Relaxed surfaces of AlLa3 (Pm-3m)

Miller indices refer to the conventional cell with roughly a = 5.1 Å. A slab's termination, or an adsorbate's site, needn't be the most stable one. Unless it was free, the lattice is the bulk crystal's, which may come from another functional.

A (111) slab (3 Al and 9 La atoms), relaxed in r2SCAN:
12
Lattice="7.05 0 0 3.525 6.1055 0 0 0 21.3963" pbc="T T F"
La 5.423 3.131 7.823
La 8.677 3.131 7.823
La 7.05 5.949 7.823
Al 0 0 8.046
La 1.763 1.018 10.698
La 5.288 1.018 10.698
La 3.525 4.07 10.698
Al 7.05 4.07 10.698
Al 3.525 2.035 13.35
La 7.05 2.192 13.574
La 5.423 5.009 13.574
La 8.677 5.009 13.574

A (111) slab with O added as an adsorbate (3 Al, 9 La and 1 O atoms), relaxed in r2SCAN with the first 8 atoms held:
13
Lattice="7.05 0 0 3.525 6.1055 0 0 0 21.3963" pbc="T T F"
La 5.423 3.131 6.573
La 8.677 3.131 6.573
La 7.05 5.949 6.573
Al 0 0 6.796
La 1.763 1.018 9.448
La 5.288 1.018 9.448
La 3.525 4.07 9.448
Al 7.05 4.07 9.448
Al 3.525 2.028 12.116
La 7.069 2.06 12.532
La 5.316 5.038 12.523
La 8.768 5.07 12.523
O 3.526 6.086 13.403

A (111) slab with O added as an adsorbate (3 Al, 9 La and 1 O atoms), relaxed in r2SCAN with the first 8 atoms held:
13
Lattice="7.05 0 0 3.525 6.1055 0 0 0 21.3963" pbc="T T F"
La 5.423 3.131 6.573
La 8.677 3.131 6.573
La 7.05 5.949 6.573
Al 0 0 6.796
La 1.763 1.018 9.448
La 5.288 1.018 9.448
La 3.525 4.07 9.448
Al 7.05 4.07 9.448
Al 3.581 2.005 12.167
La 5.455 4.989 12.351
La 6.937 1.933 12.641
La 8.842 5.242 12.647
O 7.225 3.97 13.474
